Relaxed point defects in Cd15Na2Si8O32 (P-1)

Each is one defect in a periodic cell, named by the atoms that it adds and removes. Nearby atoms may have rearranged, and its site needn't be the most stable one. Unless it was free, the lattice is the bulk crystal's, which may come from another functional.

One Cd vacancy (Cd29Na4O64Si16, net moment 2 μB), relaxed in r2SCAN:
113
Lattice="6.1851 -0.1511 -8.0623 0.1898 11.0946 -0.0225 16.8942 11.0889 0.0686" pbc="T T T"
Cd 10.464 5.36 -8.033
O 8.236 5.033 -7.9
O 16.832 16.04 -7.857
O 12.529 11.393 -7.845
O 20.805 11.411 -7.808
Cd 22.719 12.366 -7.829
O 9.725 12.685 -7.517
O 18.012 12.694 -7.465
O 22.238 14.491 -7.471
O 13.82 14.671 -7.408
Si 7.898 6.543 -7.334
Si 12.124 9.864 -7.305
Si 20.44 9.87 -7.263
Si 16.452 17.568 -7.339
O 9.371 7.235 -7.056
O 13.59 9.199 -6.993
Cd 11.861 13.361 -6.974
Na 16.06 14.033 -6.955
O 17.907 18.289 -7.047
Cd 19.99 13.425 -6.875
O 22.04 20.228 -6.892
Na 7.835 3.106 -6.841
Cd 4.811 5.437 -6.112
Cd 9.045 11.02 -6.06
Cd 13.315 16.492 -6.098
O 15.427 17.576 -6.078
O 10.981 4.337 -5.971
O 6.902 6.513 -6.039
O 11.112 9.912 -6.026
O 19.443 9.926 -5.974
Cd 17.357 10.963 -6.042
O 15.29 11.909 -6.019
O 6.985 12.014 -5.994
O 19.571 15.493 -5.971
O 4.313 1.674 -5.084
Cd 10.303 7.897 -5.083
Cd 14.577 8.556 -5.086
Cd 18.884 18.957 -5.081
Cd 6.186 8.555 -4.982
O 12.865 12.759 -5.004
O 17.148 14.764 -4.934
O 8.604 3.656 -4.817
O 4.097 7.22 -4.705
O 12.409 7.153 -4.74
Si 14.315 12.008 -4.738
Si 5.95 12.066 -4.743
Si 18.589 15.492 -4.664
Si 10.054 4.386 -4.633
O 16.768 9.149 -4.615
O 8.367 9.218 -4.623
O 5.539 10.55 -4.189
O 13.883 10.501 -4.159
O 9.651 5.933 -4.144
Cd 3.31 10.997 -4.064
O 18.19 17.022 -4.141
Cd 7.391 5.454 -3.989
Cd 11.662 10.994 -4.018
Cd 15.933 16.534 -4.048
O 5.134 4.965 -3.896
O 9.442 11.486 -3.877
O 13.673 16.055 -3.892
O 17.785 11.438 -3.847
Si 4.735 6.496 -3.373
O 6.556 12.838 -3.421
O 14.958 12.77 -3.413
Si 13.271 17.602 -3.403
Si 17.374 9.922 -3.294
Si 9.01 9.98 -3.298
O 10.916 14.836 -3.296
O 19.227 14.767 -3.332
O 14.72 18.332 -3.22
O 6.176 7.224 -3.103
Cd 17.138 13.433 -3.055
Cd 4.44 3.031 -2.956
O 10.459 9.23 -3.032
Cd 8.746 13.432 -2.95
Cd 13.022 14.091 -2.954
O 19.011 20.315 -2.952
O 3.753 6.495 -2.066
O 3.882 12.062 -2.062
O 12.343 17.651 -2.065
O 7.898 4.412 -1.959
Cd 1.62 5.461 -1.994
O 16.34 9.974 -2.042
O 8.034 10.079 -2.017
Cd 5.967 11.025 -1.995
Cd 14.279 10.968 -1.976
O 12.212 12.075 -2.01
O 16.422 15.475 -1.997
Cd 10.2 16.59 -1.962
Cd 3.334 8.563 -1.161
Na 15.49 18.882 -1.195
O 1.285 1.76 -1.144
Na 7.264 7.954 -1.082
Cd 11.464 8.627 -1.062
O 5.417 3.698 -0.989
O 9.734 12.788 -1.044
O 13.953 14.753 -0.98
Si 2.885 12.118 -0.773
Si 6.872 4.42 -0.698
Si 11.2 12.124 -0.732
Si 15.426 15.445 -0.703
O 9.504 7.316 -0.629
O 1.087 7.497 -0.565
O 5.313 9.293 -0.571
O 13.6 9.302 -0.519
O 6.492 5.948 -0.179
Cd 0.606 9.622 -0.208
O 2.52 10.577 -0.228
O 10.795 10.594 -0.191
O 15.088 16.955 -0.136
Cd 8.57 11.07 0.013
Cd 12.86 16.628 -0.004
